Relaxed crystal structures

SbAsTeSe2 (R3m), relaxed in HSE06+D3:
{"group": "R3m", "cell": {"a": 3.934, "c": 27.892}, "sites": [["Sb", "3a", 0, 0, 0], ["As", "3a", 0, 0, 0.2083], ["Te", "3a", 0, 0, 0.8187], ["Se", "3a", 0, 0, 0.3899], ["Se", "3a", 0, 0, 0.6019]]}

NaSbTeSe (R3m), relaxed in HSE06+D3:
{"group": "R3m", "cell": {"a": 4.159, "c": 21.187}, "sites": [["Sb", "3a", 0, 0, 0], ["Na", "3a", 0, 0, 0.4858], ["Se", "3a", 0, 0, 0.7416], ["Te", "3a", 0, 0, 0.2489]]}

AgSbTeSe (R3m), relaxed in HSE06+D3:
{"group": "R3m", "cell": {"a": 4.151, "c": 19.66}, "sites": [["Sb", "3a", 0, 0, 0], ["Ag", "3a", 0, 0, 0.4876], ["Se", "3a", 0, 0, 0.7468], ["Te", "3a", 0, 0, 0.2419]]}

CuSbTeSe (P3m1), relaxed in HSE06+D3:
{"group": "P3m1", "cell": {"a": 4.153, "c": 6.632}, "sites": [["Sb", "1a", 0, 0, 0], ["Se", "1b", "1/3", "2/3", 0.2122], ["Cu", "1b", "1/3", "2/3", 0.5668], ["Te", "1c", "2/3", "1/3", 0.7033]]}

NaSbTeSe (Cm), relaxed in HSE06+D3:
{"group": "Cm", "cell": {"a": 5.956, "b": 5.955, "c": 6.22, "beta": 93.05}, "sites": [["Na", "2a", 0, 0, 0], ["Sb", "2a", 0.4689, 0, 0.587], ["Te", "2a", 0.9945, 0, 0.4919], ["Se", "2a", 0.4997, 0, 0.9891]]}

NaSbTeSe (Pm), relaxed in HSE06+D3:
{"group": "Pm", "cell": {"a": 4.296, "b": 4.199, "c": 6.181, "beta": 93.62}, "sites": [["Na", "1a", 0, 0, 0], ["Te", "1a", 0.9975, 0, 0.4939], ["Sb", "1b", 0.4453, 0.5, 0.5832], ["Se", "1b", 0.4998, 0.5, 0.988]]}

NaSbTeSe (Cc), relaxed in HSE06+D3:
{"group": "Cc", "cell": {"a": 5.985, "b": 5.981, "c": 12.396, "beta": 92.57}, "sites": [["Na", "4a", 0, 0.0226, 0], ["Te", "4a", 0.995, 0.9989, 0.2466], ["Sb", "4a", 0.4731, 0.9754, 0.292], ["Se", "4a", 0.4997, 0.978, 0.4935]]}

NaSbTeSe (Pm), relaxed in r2SCAN:
{"group": "Pm", "cell": {"a": 4.378, "b": 4.292, "c": 6.541, "beta": 93.38}, "sites": [["Na", "1a", 0, 0, 0], ["Te", "1a", 1.0062, 0, 0.4958], ["Sb", "1b", 0.4552, 0.5, 0.5894], ["Se", "1b", 0.4979, 0.5, 0.9729]]}

NaSbTeSe (Pm), relaxed in r2SCAN+rVV10:
{"group": "Pm", "cell": {"a": 4.347, "b": 4.273, "c": 6.408, "beta": 93.37}, "sites": [["Na", "1a", 0, 0, 0], ["Te", "1a", 0.0008, 0, 0.4946], ["Sb", "1b", 0.4538, 0.5, 0.5883], ["Se", "1b", 0.4984, 0.5, 0.98]]}
